Relaxed structures: Fm-3m ScAs(100) on Fm-3m TiN(100)

5 cells of ScAs(100) on 8 of TiN(100), with [031] along [001]; the film is strained by −2.1% and −2.1% in the plane and +1.0% along its normal. The learned potential PET-MAD placed the film on the substrate, for up to three pairs of terminations. DFT then relaxed up to 6 Å on each side of the interface, with the rest of the substrate held and the rest of the film rigid, and the same atoms of each slab alone.

The strained slab of Fm-3m ScAs(100) alone (25 As and 25 Sc atoms), relaxed in r2SCAN+rVV10:
50
Lattice="5.9858 5.9858 0 -5.9858 5.9858 0 0 0 25.6" pbc="T T F"
As -0.279 2.108 7.202
As 0.918 5.699 7.202
As -2.673 6.896 7.202
As 2.116 9.291 7.202
As -1.476 10.488 7.202
Sc 2.116 3.304 7.402
Sc -1.475 4.502 7.402
Sc -5.067 5.699 7.402
Sc 3.313 6.896 7.402
Sc -0.278 8.093 7.402
Sc -0.277 2.106 10.024
Sc 0.92 5.698 10.024
Sc -2.671 6.895 10.024
Sc 2.117 9.289 10.024
Sc -1.474 10.486 10.024
As 2.117 3.303 10.069
As -1.474 4.5 10.069
As -5.066 5.698 10.069
As 3.314 6.895 10.069
As -0.277 8.092 10.069
As -0.275 2.105 12.798
Sc 2.119 3.302 12.798
Sc -1.472 4.499 12.798
Sc -5.064 5.696 12.798
As 0.922 5.696 12.798
As -2.669 6.893 12.798
Sc 3.316 6.893 12.798
Sc -0.275 8.091 12.798
As 2.119 9.288 12.798
As -1.472 10.485 12.798
As 2.117 3.304 15.536
As -1.474 4.501 15.536
As -5.066 5.698 15.536
As 3.314 6.895 15.536
As -0.277 8.092 15.536
Sc -0.274 2.108 15.557
Sc 0.923 5.699 15.557
Sc -2.668 6.897 15.557
Sc 2.12 9.291 15.557
Sc -1.471 10.488 15.557
Sc 2.116 3.307 18.195
Sc -1.475 4.504 18.195
Sc -5.067 5.701 18.195
Sc 3.313 6.898 18.195
Sc -0.278 8.095 18.195
As -0.276 2.107 18.393
As 0.921 5.699 18.393
As -2.67 6.896 18.393
As 2.118 9.29 18.393
As -1.473 10.487 18.393
